Relaxed point defects in B4C (Cm)

Each is one defect in a periodic cell, named by the atoms that it adds and removes. Nearby atoms may have rearranged, and its site needn't be the most stable one. Unless it was free, the lattice is the bulk crystal's, which may come from another functional.

One interstitial Li atom (B252C63Li, atomic moments summing to 0.6 μB), loosely relaxed in r2SCAN:
316
Lattice="1.4597 0 13.2627 -10.6987 -8.3913 -4.4219 10.6987 -8.3913 4.4219" pbc="T T T"
B -8.315 -9.29 -3.071
B -8.319 -7.489 -3.07
B -5.374 -9.763 -2.144
B -5.38 -7.017 -2.141
B -4.497 -11.186 -1.626
B -8.877 -8.389 -1.624
B -4.507 -5.594 -1.629
B -6.294 -11.187 -1.514
B -6.303 -5.593 -1.509
C -5.247 -8.391 -1.315
B -2.214 -5.6 -0.854
B -2.212 -11.184 -0.841
B -6.589 -8.387 -0.836
C -3.55 -11.185 -0.334
C -7.929 -8.389 -0.334
C -3.553 -5.592 -0.344
C -2.641 -13.982 -0.02
B -0.003 -11.187 0.007
B -4.375 -8.389 0.005
C -2.64 -8.388 -0.02
C -2.652 -2.785 -0.04
B 0.87 -15.345 0.531
B 0.869 -12.623 0.532
B -3.501 -12.545 0.528
B -3.5 -9.824 0.529
B 0.873 -9.752 0.531
B -7.876 -9.749 0.53
B -7.879 -7.028 0.533
B -3.503 -6.951 0.528
B 0.886 -7.036 0.522
B -3.524 -4.228 0.505
B 0.903 -4.151 0.514
B 0.873 -1.435 0.53
B -1.993 -14.883 1.349
B -1.993 -13.082 1.35
B -6.367 -10.283 1.349
B -1.991 -9.286 1.349
B 2.404 -6.494 1.332
B 2.407 -4.692 1.337
B -2.005 -3.662 1.283
B -2 -1.876 1.337
B -0.572 -15.872 1.438
B -0.572 -12.094 1.439
B 2.38 -12.088 1.351
B -0.572 -10.277 1.439
B 2.382 -10.287 1.352
B -4.944 -9.297 1.436
B -4.95 -7.482 1.436
B -1.991 -7.486 1.35
B -6.369 -6.491 1.357
B -0.552 -6.502 1.432
B -0.526 -4.674 1.378
B -0.571 -0.905 1.436
B -3.491 -4.205 2.247
B 0.944 -15.357 2.28
B -3.429 -12.559 2.278
B 0.943 -12.61 2.28
B 5.318 -12.561 2.277
B -7.805 -9.762 2.279
B -3.428 -9.808 2.278
B 0.945 -9.766 2.28
B 5.321 -9.81 2.272
B -7.806 -7.012 2.283
B -3.441 -6.967 2.272
B 0.976 -7.026 2.267
B 5.327 -6.966 2.273
B 0.974 -4.166 2.271
B 5.329 -4.217 2.276
B 0.946 -1.419 2.279
B -2.555 -13.983 2.795
B 1.819 -11.188 2.798
B -2.553 -8.383 2.795
B 6.198 -8.388 2.789
B 1.867 -5.594 2.781
B -2.578 -2.777 2.772
B 0.022 -11.186 2.909
B -4.354 -8.387 2.91
B 4.401 -8.389 2.903
B 0.12 -5.625 2.929
Li -1.656 -4.687 3.009
C 1.073 -13.984 3.106
C -3.3 -11.184 3.104
C 5.443 -11.182 3.095
C -7.678 -8.39 3.107
C 1.071 -8.39 3.105
C -3.356 -5.584 3.06
C 5.464 -5.592 3.098
C 1.082 -2.796 3.107
B -0.268 -13.982 3.586
B -4.642 -11.182 3.582
B 4.101 -11.189 3.577
B -9.021 -8.387 3.579
B -0.273 -8.386 3.589
B 8.485 -8.383 3.572
B 4.127 -5.592 3.584
B -0.251 -2.764 3.61
B -4.611 -5.589 3.768
C -1.609 -13.986 4.087
C -5.98 -11.187 4.086
C 2.766 -11.19 4.089
C -1.611 -8.372 4.094
C 7.146 -8.382 4.079
C -6.013 -5.595 4.114
C 2.787 -5.593 4.087
C -1.612 -2.833 4.075
B 1.942 -13.986 4.429
C 3.676 -13.985 4.406
B -2.43 -11.183 4.426
C -0.699 -11.183 4.402
B 6.31 -11.179 4.412
B -6.812 -8.391 4.432
C -5.081 -8.391 4.406
B 1.944 -8.391 4.427
C 3.678 -8.389 4.397
B 10.698 -8.39 4.426
C -0.575 -5.617 4.449
B 6.326 -5.591 4.424
B 1.955 -2.797 4.429
C 3.684 -2.795 4.402
B -2.648 -5.608 4.495
B -1.558 -12.622 4.95
B 2.817 -9.828 4.949
B 7.191 -9.74 4.937
B -1.583 -6.986 4.934
B 2.821 -6.955 4.95
B 7.196 -7.026 4.948
B 2.815 -12.55 4.954
B -5.936 -9.828 4.952
B -1.561 -9.741 4.953
B -5.956 -6.95 4.968
B -1.593 -4.206 4.982
B 2.825 -4.233 4.952
B -0.049 -15.886 5.765
B 4.322 -13.086 5.775
B -0.049 -12.086 5.769
B 5.729 -12.082 5.841
B -0.05 -10.284 5.77
B 5.743 -10.267 5.845
B -4.432 -9.295 5.776
B 4.325 -9.286 5.764
B -4.444 -7.502 5.786
B 4.33 -7.489 5.769
B -0.032 -6.496 5.787
B -0.029 -4.703 5.794
B 4.334 -3.692 5.77
B -0.049 -0.907 5.765
B 1.373 -14.896 5.86
B 1.371 -13.078 5.86
B -3.001 -12.095 5.857
B -3.004 -10.277 5.861
B -7.382 -9.306 5.862
B 1.376 -9.301 5.859
B -7.391 -7.491 5.869
B 1.38 -7.486 5.868
B -3.033 -6.52 5.894
B 5.753 -6.5 5.856
B -3.041 -4.686 5.909
B 5.754 -4.682 5.857
B 1.383 -3.704 5.868
B 1.379 -1.889 5.859
B -1.484 -12.61 6.697
B 2.889 -12.565 6.704
B -5.868 -9.818 6.701
B -1.484 -9.763 6.702
B 2.893 -9.815 6.699
B 7.255 -9.752 6.689
B -5.875 -6.972 6.712
B -1.482 -7.02 6.702
B 2.896 -6.968 6.699
B 7.268 -7.012 6.697
B -1.481 -4.176 6.711
B 2.901 -4.218 6.7
B 3.772 -13.984 7.231
B -0.61 -11.187 7.216
B -4.997 -8.397 7.226
B 3.77 -8.391 7.215
B -0.607 -5.602 7.229
B 3.772 -2.794 7.217
B 1.969 -13.986 7.33
B -2.406 -11.187 7.329
B 6.324 -11.176 7.319
B -6.79 -8.398 7.335
B 1.974 -8.393 7.332
B 10.722 -8.39 7.329
B -2.425 -5.6 7.343
B 6.346 -5.591 7.327
B 1.976 -2.796 7.331
C -1.354 -13.988 7.52
C -5.724 -11.193 7.524
C 3.018 -11.187 7.527
C -1.35 -8.392 7.53
C 7.393 -8.388 7.522
C -5.743 -5.593 7.535
C 3.021 -5.593 7.521
C -1.353 -2.797 7.527
B 1.675 -11.189 8
B -2.697 -8.382 7.995
B 6.052 -8.385 8.005
B 1.665 -5.595 7.97
C 0.338 -11.188 8.508
C -4.037 -8.389 8.506
C 4.714 -8.391 8.508
C 0.34 -5.597 8.518
B -0.487 -13.986 8.844
C 1.246 -13.985 8.822
B -4.855 -11.186 8.844
C -3.124 -11.185 8.821
C 5.613 -11.185 8.822
C -7.509 -8.392 8.825
B -0.483 -8.392 8.848
C 1.251 -8.39 8.825
B 8.267 -8.397 8.842
C 9.999 -8.395 8.818
C -3.135 -5.597 8.828
B 3.887 -5.593 8.843
C 5.625 -5.593 8.818
B -0.483 -2.797 8.846
C 1.25 -2.798 8.822
B 3.882 -11.188 8.853
B -4.87 -5.595 8.852
B 0.386 -15.422 9.369
B -3.981 -12.622 9.367
B 4.743 -12.629 9.387
B 0.386 -12.549 9.37
B 0.388 -9.827 9.372
B 4.759 -9.751 9.372
B 9.138 -9.841 9.367
B -3.985 -9.748 9.37
B -3.994 -7.031 9.373
B 0.389 -6.955 9.374
B 4.764 -7.028 9.368
B 9.139 -6.957 9.369
B -3.994 -4.158 9.371
B 0.388 -4.236 9.371
B 4.766 -4.158 9.368
B 0.389 -1.361 9.368
B 1.893 -14.887 10.194
B 1.892 -13.084 10.193
B -2.475 -12.085 10.19
B 6.254 -12.083 10.208
B -2.477 -10.285 10.191
B 6.265 -10.287 10.193
B 1.895 -9.289 10.193
B 1.898 -7.49 10.192
B -2.483 -6.495 10.193
B 6.276 -6.495 10.186
B -2.483 -4.694 10.19
B 6.276 -4.693 10.187
B 1.897 -3.698 10.19
B 1.896 -1.898 10.19
B -1.058 -14.894 10.277
B -1.058 -13.076 10.278
B 3.308 -12.09 10.289
B -5.43 -10.278 10.277
B 3.315 -10.274 10.284
B -1.054 -9.299 10.281
B 7.694 -9.308 10.276
B -1.056 -7.483 10.281
B 7.697 -7.488 10.275
B -5.437 -6.503 10.283
B 3.321 -6.503 10.277
B 3.321 -4.685 10.277
B -1.057 -3.706 10.277
B -1.055 -1.887 10.276
B 0.456 -15.406 11.119
B 0.457 -12.562 11.12
B 4.823 -12.607 11.132
B 0.461 -9.814 11.121
B 4.83 -9.76 11.121
B 9.214 -9.821 11.118
B 0.46 -6.971 11.12
B 4.841 -7.015 11.115
B 9.214 -6.972 11.117
B 0.46 -4.219 11.118
B 4.841 -4.172 11.116
B 0.461 -1.372 11.117
B 1.331 -13.985 11.639
B 5.701 -11.181 11.644
B 1.336 -8.392 11.638
B 10.089 -8.396 11.634
B 5.718 -5.594 11.633
B 1.335 -2.796 11.635
B -0.464 -13.984 11.749
B 8.292 -8.396 11.746
B 3.923 -5.595 11.741
B -0.462 -2.793 11.74
B 3.908 -11.181 11.757
B -0.461 -8.392 11.752
C 0.59 -11.188 11.946
C 4.97 -8.385 11.943
C 0.593 -5.595 11.946
B 3.615 -13.984 12.432
B 8 -11.194 12.418
B 3.626 -8.396 12.412
B 8.003 -5.591 12.418
B 3.629 -2.784 12.406
C 2.275 -13.984 12.932
C 6.66 -11.189 12.926
C 2.289 -8.394 12.926
C 11.036 -8.392 12.926
C 6.665 -5.592 12.925
C 2.292 -2.79 12.92
C 3.19 -11.186 13.248
C 7.573 -8.392 13.238
C 3.211 -5.595 13.232
B 5.841 -8.39 13.262
B 1.481 -5.599 13.251
B 6.711 -9.828 13.787
B 6.715 -6.954 13.786
B 8.22 -9.291 14.608
B 8.221 -7.491 14.607
B 5.261 -13.076 14.704
B 5.267 -9.298 14.695
B 5.275 -7.482 14.692
B 5.278 -3.702 14.696
C 11.289 -8.391 16.367

One interstitial Cl atom (B96C24Cl, charge -1), loosely relaxed in r2SCAN:
121
Lattice="-4.8624 0 8.8413 -8.7532 -5.5942 -0.0008 8.7532 -5.5942 0.0008" pbc="T T T"
B 8.682 -5.559 0.014
B 0.821 -9.718 0.547
B 0.795 -7.056 0.529
B 5.237 -6.949 0.512
B -3.506 -4.209 0.53
B 5.235 -4.242 0.476
B 0.883 -4.125 0.515
B 0.753 -1.416 0.529
B -3.586 -6.929 0.556
B -5.263 -7.323 0.794
B -6.5 -6.319 1.213
B -2.058 -7.478 1.35
B 2.302 -4.918 1.268
B -1.999 -3.657 1.332
B -2.021 -1.862 1.336
B -2.025 -9.275 1.35
B 3.78 -7.486 1.44
B 2.283 -6.617 1.351
B -0.631 -6.494 1.419
B -0.584 -4.661 1.423
B -6.413 -4.609 1.359
B -4.947 -3.685 1.442
B -0.623 -0.861 1.45
B -0.6 -10.239 1.457
B 3.854 -4.383 1.509
Cl -5.467 -8.418 2.159
B 0.92 -9.751 2.305
B 0.865 -7.045 2.284
B 5.297 -6.955 2.281
B 5.439 -4.389 2.281
B -3.416 -4.169 2.271
B 0.909 -4.198 2.281
B 0.895 -1.395 2.272
B -3.31 -6.832 2.365
B -2.596 -8.412 2.821
B -6.908 -5.592 2.798
B 1.755 -5.636 2.812
B -2.569 -2.763 2.786
B -8.73 -5.583 2.934
B -0.018 -5.613 2.9
B -4.352 -2.793 2.902
C 1.069 -8.393 3.13
C 5.581 -5.637 3.146
C -3.22 -5.468 3.079
B 4.131 -5.348 3.119
C 1 -2.794 3.129
B -4.218 -7.974 3.327
B -4.527 -6.035 3.448
B -0.267 -8.414 3.599
B -0.337 -2.794 3.616
C 2.857 -5.567 3.98
C -1.608 -8.414 4.087
C -5.882 -5.659 4.057
C -1.664 -2.791 4.105
C -9.436 -5.591 4.435
B -2.447 -5.589 4.425
C -0.713 -5.624 4.385
B -6.761 -2.799 4.414
C -5.046 -2.797 4.381
B -11.165 -5.618 4.459
B 1.896 -2.787 4.48
C -5.036 -8.338 4.616
B -1.565 -7.048 4.938
B 2.885 -6.918 4.89
B -5.862 -4.266 4.901
B -1.567 -4.183 4.929
B 2.837 -4.241 4.93
B -1.555 -9.759 4.966
B -5.999 -6.937 5.022
B -1.564 -1.44 4.982
B -0.06 -4.732 5.735
B -4.394 -1.894 5.749
B -4.439 -9.295 5.847
B 1.419 -7.481 5.826
B -8.814 -6.488 5.802
B -0.045 -6.525 5.754
B -8.789 -4.685 5.785
B -3.002 -4.697 5.849
B -7.328 -3.71 5.84
B -4.39 -3.697 5.756
B -3.007 -10.279 5.865
B -7.415 -7.492 5.902
B -4.466 -7.474 5.893
B -3.022 -6.505 5.861
B 1.363 -3.73 5.856
B -3.007 -0.898 5.864
B -1.493 -4.206 6.635
B -1.495 -9.765 6.711
B -1.501 -7.031 6.685
B -5.817 -4.209 6.68
B 2.866 -4.231 6.705
B -5.819 -1.375 6.67
B -1.511 -1.425 6.708
B -5.916 -6.964 6.759
B -9.376 -5.583 7.231
B -0.627 -5.612 7.186
B -4.878 -2.789 7.214
B -5.037 -8.4 7.269
B -11.198 -5.582 7.334
B -2.423 -5.607 7.308
B -6.731 -2.789 7.311
B -6.807 -8.411 7.356
C -1.312 -2.874 7.355
C -1.394 -8.391 7.536
C -5.76 -5.57 7.533
C 3.004 -5.599 7.512
B 1.658 -5.63 7.946
B -2.74 -8.387 8.019
B -7.095 -5.566 8.01
B -2.364 -2.562 8.352
C -4.087 -8.39 8.524
C -8.427 -5.57 8.517
C 0.331 -5.615 8.459
C -3.909 -2.742 8.523
B -0.474 -2.795 8.614
C -7.544 -8.412 8.826
B -0.495 -8.38 8.84
C -3.195 -5.653 8.784
B -4.89 -5.581 8.838
C -11.994 -5.499 8.794
C -7.503 -2.779 8.799

One interstitial Cl atom (B96C24Cl, charge +1), loosely relaxed in r2SCAN:
121
Lattice="-4.8624 0 8.8413 -8.7532 -5.5942 -0.0008 8.7532 -5.5942 0.0008" pbc="T T T"
B -0.019 -0.017 0.007
B 0.86 -9.785 0.531
B 0.949 -7.116 0.513
B -3.484 -6.923 0.517
B 5.089 -6.84 0.515
B 1.163 -4.278 0.467
B -3.676 -4.21 0.502
B 5.294 -4.185 0.506
B 0.886 -1.461 0.526
B -1.965 -9.266 1.34
B -1.964 -7.473 1.334
B 2.411 -6.552 1.332
B -6.414 -4.712 1.35
Cl -0.877 -3.512 1.335
B -2.495 -3.374 1.336
B -0.567 -10.272 1.443
B -4.932 -7.47 1.422
B 3.723 -7.486 1.433
B -0.476 -6.594 1.427
B -6.372 -6.505 1.352
B 2.572 -4.779 1.352
B -5.062 -3.68 1.433
B 3.887 -3.693 1.427
B -2.228 -1.649 1.389
B -0.118 -4.97 1.454
B -0.629 -0.867 1.451
B -3.39 -9.765 2.264
B 1.024 -7.088 2.29
B -3.415 -6.931 2.259
B 5.138 -6.864 2.307
B 1.222 -4.261 2.295
B -7.812 -4.2 2.289
B -3.581 -4.16 2.306
B 0.947 -1.453 2.281
B -2.528 -8.356 2.784
B 1.965 -5.68 2.81
B -6.939 -5.617 2.804
B -4.326 -8.363 2.897
B 0.186 -5.678 2.946
B -8.734 -5.605 2.92
B -4.485 -2.745 2.947
B -2.766 -2.664 2.872
C 1.099 -8.437 3.122
C -3.305 -5.546 3.075
C 5.44 -5.503 3.116
C 1.112 -2.87 3.09
B -0.304 -2.81 3.402
B -0.251 -8.413 3.582
B -4.641 -5.589 3.59
B 4.135 -5.563 3.648
C -1.635 -2.751 4.007
C -1.591 -8.381 4.075
C -5.982 -5.59 4.092
C 2.809 -5.63 4.149
B -2.427 -11.175 4.42
B -6.797 -8.393 4.421
C -5.061 -8.384 4.391
C -9.452 -5.585 4.399
B -2.408 -5.562 4.381
C -0.648 -5.584 4.366
C -5.131 -2.792 4.44
B -6.824 -2.818 4.465
B -1.563 -9.741 4.946
B -5.92 -6.953 4.948
B -1.531 -7.01 4.908
B -1.544 -4.123 4.891
B -1.547 -1.426 4.925
B 2.813 -6.974 4.998
B -5.948 -4.245 4.982
B 2.825 -4.236 4.957
B -0.029 -6.479 5.747
B -0.03 -4.669 5.723
B -4.418 -9.288 5.766
B -7.369 -7.47 5.847
B -4.406 -7.484 5.761
B -8.795 -6.488 5.755
B -2.978 -6.482 5.816
B -8.811 -4.69 5.77
B -2.986 -4.667 5.829
B -4.436 -3.705 5.785
B -4.432 -1.911 5.802
B -3.003 -10.281 5.856
B 1.37 -7.483 5.874
B -7.392 -3.712 5.892
B 1.386 -3.692 5.85
B -3.001 -0.913 5.852
B -1.464 -6.998 6.639
B -1.464 -4.148 6.647
B -1.492 -9.76 6.689
B -5.851 -6.964 6.699
B 2.888 -6.974 6.736
B -5.871 -4.222 6.742
B 2.895 -4.215 6.697
B -1.473 -1.418 6.679
B -4.982 -8.393 7.21
B -9.364 -5.586 7.204
B -0.592 -5.559 7.157
B -6.77 -8.378 7.318
B -11.161 -5.6 7.328
B -2.346 -5.609 7.274
B -4.978 -2.817 7.258
B -6.83 -2.768 7.361
C -1.409 -8.357 7.465
C 3.002 -5.586 7.534
C -1.285 -2.792 7.49
C -5.693 -5.603 7.57
B -2.742 -8.425 7.935
B -2.624 -2.778 7.939
B -7.05 -5.567 8.012
B 1.651 -5.572 7.992
C -4.043 -8.452 8.504
C -8.409 -5.552 8.496
C 0.3 -5.528 8.474
C -3.939 -2.844 8.5
B -9.203 -8.365 8.828
C -7.474 -8.36 8.807
B -0.616 -8.332 8.816
B -4.701 -5.684 8.796
C -2.987 -5.676 8.778
C -11.899 -5.618 8.82
C -7.72 -2.659 8.782

One interstitial Cl atom (B96C24Cl, atomic moments summing to 0.6 μB), loosely relaxed in r2SCAN:
121
Lattice="-4.8624 0 8.8413 -8.7532 -5.5942 -0.0008 8.7532 -5.5942 0.0008" pbc="T T T"
B 4.365 -8.376 0.004
B 8.731 -5.583 0
B 0.834 -9.732 0.536
B 0.796 -7.08 0.531
B -3.414 -6.922 0.497
B 5.244 -6.947 0.524
B -3.509 -4.207 0.53
B 0.847 -4.178 0.518
B 5.236 -4.217 0.495
B 0.855 -1.424 0.519
B -4.924 -7.12 1.156
B -6.399 -6.33 1.238
B 2.295 -4.946 1.247
B -1.988 -9.285 1.323
B -2.004 -3.679 1.342
B -2.005 -1.885 1.338
B -0.584 -10.266 1.434
B -1.994 -7.479 1.352
B 3.785 -7.486 1.446
B 2.279 -6.637 1.359
B -0.611 -6.516 1.433
B -0.599 -4.691 1.428
B -6.412 -4.608 1.352
B -4.953 -3.684 1.444
B -0.584 -0.895 1.434
B 3.85 -4.432 1.482
Cl 3.219 -2.907 2.138
B 0.914 -9.757 2.291
B 0.867 -7.052 2.291
B 5.316 -6.952 2.285
B -3.426 -6.888 2.284
B 5.444 -4.343 2.298
B -3.432 -4.189 2.274
B 0.894 -4.209 2.276
B 0.922 -1.411 2.27
B -2.552 -8.403 2.772
B -6.936 -5.582 2.785
B 1.751 -5.642 2.81
B -2.575 -2.778 2.799
B -8.737 -5.596 2.915
B -0.018 -5.612 2.911
B -4.357 -2.786 2.908
C 1.053 -8.407 3.127
C 5.574 -5.632 3.139
C -3.259 -5.532 3.105
B 4.114 -5.381 3.115
C 0.991 -2.805 3.126
B -4.161 -8.269 3.247
B -4.618 -5.622 3.536
B -0.283 -8.396 3.596
B -0.344 -2.795 3.62
C 2.844 -5.568 3.982
C -1.626 -8.391 4.085
C -5.96 -5.607 4.069
C -1.668 -2.789 4.117
B 1.964 -8.378 4.416
C -9.446 -5.592 4.419
B -2.435 -5.584 4.437
C -0.719 -5.597 4.404
C -5.065 -2.785 4.389
B 1.902 -2.795 4.463
B -2.424 -0.021 4.457
C -4.995 -8.351 4.574
B -1.572 -7.033 4.949
B 2.866 -6.908 4.89
B -5.918 -4.231 4.933
B 2.84 -4.243 4.923
B -1.565 -9.753 4.957
B -5.949 -6.95 4.98
B -1.579 -4.157 4.964
B -1.559 -1.432 4.979
B -4.425 -9.295 5.834
B 1.394 -7.461 5.826
B -8.803 -6.486 5.786
B -0.055 -6.5 5.764
B -8.8 -4.681 5.772
B -0.06 -4.701 5.765
B -7.366 -3.693 5.846
B -4.424 -3.69 5.766
B -4.419 -1.886 5.755
B -3.004 -10.277 5.868
B -7.391 -7.485 5.874
B -4.437 -7.473 5.863
B -3.012 -6.498 5.871
B -3.013 -4.687 5.869
B 1.374 -3.72 5.855
B -3.006 -0.9 5.874
B -1.492 -9.755 6.704
B -5.89 -6.963 6.725
B -1.495 -7.022 6.696
B 2.9 -6.953 6.669
B -5.857 -4.211 6.686
B -1.496 -4.182 6.7
B 2.883 -4.23 6.694
B -1.497 -1.406 6.71
B -5.018 -8.399 7.248
B -9.37 -5.577 7.223
B -0.623 -5.601 7.214
B -4.984 -2.786 7.203
B -6.78 -8.403 7.328
B -11.173 -5.573 7.33
B -2.428 -5.618 7.328
B -6.781 -2.782 7.31
C -1.386 -8.386 7.536
C -5.755 -5.583 7.517
C 3.018 -5.595 7.518
C -1.347 -2.802 7.499
B -2.734 -8.393 8.014
B -7.085 -5.562 8.008
B 1.676 -5.61 7.977
B -2.689 -2.796 7.984
C -4.081 -8.406 8.513
C 0.342 -5.602 8.479
C -8.42 -5.549 8.504
C -4.027 -2.799 8.505
B -9.153 -8.305 8.722
C -7.507 -8.385 8.791
C -3.211 -5.682 8.785
B -4.903 -5.613 8.837
C -11.934 -5.528 8.795
C -7.513 -2.782 8.808

One interstitial H atom (B96C24H, charge +1), loosely relaxed in r2SCAN:
121
Lattice="-4.8624 0 8.8413 -8.7532 -5.5942 -0.0008 8.7532 -5.5942 0.0008" pbc="T T T"
B 4.371 -8.392 0
B 0.945 -9.782 0.509
B 0.867 -7.038 0.527
B 5.243 -6.956 0.524
B -3.534 -6.934 0.519
B -3.501 -4.229 0.522
B 0.87 -4.167 0.527
B 5.215 -4.245 0.504
B 0.886 -1.459 0.522
H -0.917 -9.266 1.032
B -2.129 -9.189 1.325
B 2.376 -6.504 1.347
B -6.336 -4.716 1.35
B 2.376 -4.707 1.347
B -1.994 -3.701 1.344
B -2.003 -1.904 1.339
B -0.439 -10.369 1.436
B -4.96 -7.488 1.432
B 3.802 -7.485 1.435
B -2.035 -7.433 1.355
B -6.372 -6.513 1.351
B -0.578 -6.497 1.435
B -0.572 -4.687 1.433
B -4.936 -3.706 1.436
B 3.795 -3.711 1.432
B -0.573 -0.933 1.423
B -3.464 -6.951 2.279
B 0.938 -7.023 2.275
B 5.319 -6.97 2.274
B -7.757 -4.182 2.285
B -3.428 -4.218 2.272
B 0.943 -4.179 2.277
B 5.312 -4.227 2.281
B 0.944 -1.433 2.28
B -2.578 -8.366 2.808
B -6.914 -5.608 2.798
B 1.818 -5.602 2.795
B -2.554 -2.797 2.791
B -4.366 -8.389 2.909
B -8.712 -5.603 2.929
B 0.02 -5.599 2.908
B -4.35 -2.798 2.907
C 1.074 -8.402 3.099
C -3.31 -5.586 3.104
C 5.449 -5.592 3.096
C 1.069 -2.804 3.102
B -0.259 -8.375 3.608
B -4.646 -5.585 3.595
B 4.105 -5.609 3.583
B -0.272 -2.814 3.586
C -1.611 -8.389 4.075
C -5.985 -5.601 4.093
C 2.766 -5.598 4.084
C -1.612 -2.799 4.083
C -5.079 -8.398 4.401
C -9.453 -5.596 4.397
B -2.436 -5.595 4.421
C -0.705 -5.592 4.395
B -6.805 -2.802 4.422
C -5.078 -2.799 4.396
B 1.944 -2.805 4.422
B -2.433 -0.004 4.418
B -1.564 -9.753 4.941
B -5.936 -6.962 4.95
B -1.561 -7.028 4.944
B 2.816 -6.957 4.948
B -5.939 -4.238 4.949
B -1.568 -4.158 4.949
B 2.817 -4.241 4.949
B -1.558 -1.441 4.944
B -3.006 -10.282 5.849
B -4.431 -9.298 5.772
B -7.382 -7.484 5.848
B -4.429 -7.498 5.771
B -8.803 -6.497 5.764
B -0.054 -6.498 5.762
B -8.806 -4.693 5.76
B -0.056 -4.697 5.763
B -4.43 -3.703 5.766
B -4.427 -1.902 5.764
B 1.371 -7.484 5.854
B -3.006 -6.507 5.856
B -3.009 -4.69 5.856
B -7.382 -3.706 5.856
B 1.369 -3.71 5.855
B -3.003 -0.91 5.851
B -1.491 -9.764 6.689
B -5.867 -6.97 6.697
B -1.489 -7.022 6.692
B 2.888 -6.973 6.696
B -5.866 -4.224 6.695
B -1.492 -4.176 6.695
B 2.884 -4.221 6.699
B -1.486 -1.423 6.688
B -4.995 -8.396 7.22
B -9.365 -5.59 7.204
B -0.618 -5.599 7.208
B -4.992 -2.802 7.213
B -6.797 -8.386 7.318
B -11.152 -5.6 7.315
B -2.411 -5.602 7.327
B -6.787 -2.801 7.327
C -1.357 -8.395 7.519
C -5.738 -5.598 7.521
C 3.027 -5.595 7.526
C -1.369 -2.796 7.512
B -2.701 -8.386 7.986
B -7.084 -5.587 7.99
B 1.672 -5.616 7.966
B -2.714 -2.811 7.977
C -4.037 -8.407 8.511
C -8.424 -5.585 8.497
C 0.339 -5.598 8.494
C -4.044 -2.81 8.503
C -7.558 -8.362 8.793
C -11.857 -5.617 8.81
B -4.868 -5.599 8.84
C -3.136 -5.602 8.817
C -7.511 -2.796 8.814
B -0.514 -2.792 8.834
B -4.827 -0.034 8.817

One interstitial H atom (B96C24H, charge -1), relaxed in r2SCAN:
121
Lattice="-4.8624 0 8.8413 -8.7532 -5.5942 -0.0008 8.7532 -5.5942 0.0008" pbc="T T T"
B -8.751 -5.594 0
B 0.001 -5.596 0.003
B 0.876 -9.75 0.524
B -3.498 -6.956 0.518
B 0.877 -7.034 0.524
B 5.213 -6.954 0.516
B -3.538 -4.234 0.513
B 0.882 -4.16 0.531
B 5.257 -4.233 0.519
B 0.886 -1.434 0.531
B -1.989 -9.293 1.341
B -1.988 -7.493 1.339
B -6.355 -6.482 1.335
B 2.374 -6.504 1.331
B -6.377 -4.687 1.329
B 2.396 -4.708 1.334
B -2.047 -3.715 1.328
B -2.045 -1.882 1.328
B -0.562 -10.277 1.424
B -4.939 -7.481 1.424
B 3.775 -7.49 1.415
B -0.562 -6.505 1.428
B -0.583 -4.691 1.429
B -4.978 -3.698 1.415
B 3.814 -3.706 1.428
B -0.581 -0.903 1.43
H -0.571 -2.789 2.081
B 0.944 -9.77 2.272
B -7.746 -7.036 2.283
B -3.427 -6.969 2.267
B 0.944 -7.013 2.271
B 5.295 -6.97 2.263
B -3.457 -4.219 2.261
B 1.004 -4.152 2.285
B 5.327 -4.219 2.268
B -2.551 -8.391 2.785
B -6.918 -5.593 2.783
B 1.835 -5.595 2.784
B -2.616 -2.798 2.818
B -4.345 -8.391 2.905
B -8.72 -5.612 2.897
B 0.034 -5.578 2.9
B -4.378 -2.798 2.896
C 1.076 -8.392 3.097
C -3.301 -5.595 3.09
C 5.451 -5.594 3.09
C 1.183 -2.797 3.121
B -0.301 -2.8 3.205
B -0.267 -8.392 3.569
B -4.639 -5.592 3.574
B 4.113 -5.598 3.574
C -1.579 -2.8 4.041
C -1.604 -8.391 4.077
C -5.975 -5.592 4.083
C 2.777 -5.596 4.085
B -6.784 -8.394 4.43
C -5.053 -8.392 4.409
C -9.443 -5.605 4.387
B -2.421 -5.583 4.411
C -0.691 -5.583 4.389
B -6.812 -2.799 4.422
C -5.087 -2.796 4.393
B -2.42 -0.014 4.409
B -1.554 -9.761 4.935
B -1.551 -7.024 4.936
B 2.817 -6.956 4.948
B -5.933 -4.234 4.945
B -1.546 -4.126 4.918
B -1.541 -1.47 4.915
B -5.92 -6.957 4.951
B 2.836 -4.234 4.952
B -0.045 -4.687 5.75
B -2.993 -10.288 5.842
B -4.411 -9.295 5.772
B -7.368 -7.485 5.848
B -4.41 -7.491 5.769
B -8.797 -6.506 5.752
B -2.993 -6.496 5.846
B -0.048 -6.49 5.76
B -8.802 -4.702 5.757
B -2.992 -4.678 5.839
B -4.425 -3.698 5.764
B -4.425 -1.901 5.761
B -2.991 -0.918 5.837
B 1.374 -7.482 5.853
B -7.379 -3.707 5.854
B 1.385 -3.704 5.853
B -1.486 -9.77 6.681
B -5.855 -6.969 6.695
B -1.484 -7.014 6.681
B 2.891 -6.97 6.696
B -5.861 -4.22 6.694
B -1.483 -4.166 6.678
B 2.9 -4.22 6.697
B -1.482 -1.429 6.677
B -4.975 -8.39 7.213
B -9.364 -5.601 7.197
B -0.61 -5.588 7.198
B -4.986 -2.797 7.214
B -6.774 -8.392 7.321
B -11.158 -5.597 7.31
B -2.405 -5.593 7.312
B -6.789 -2.798 7.326
C -1.37 -8.392 7.498
C -5.734 -5.594 7.523
C 3.019 -5.596 7.523
C -1.353 -2.798 7.516
B -2.698 -8.39 8.017
B -7.079 -5.591 7.996
B 1.674 -5.597 7.997
B -2.695 -2.797 7.992
C -4.04 -8.39 8.51
C -8.422 -5.596 8.492
C 0.331 -5.591 8.493
C -4.033 -2.796 8.502
C -7.497 -8.392 8.812
B -0.514 -8.393 8.828
C -11.883 -5.595 8.804
C -3.132 -5.591 8.806
C -7.519 -2.796 8.814
B -0.479 -2.799 8.835
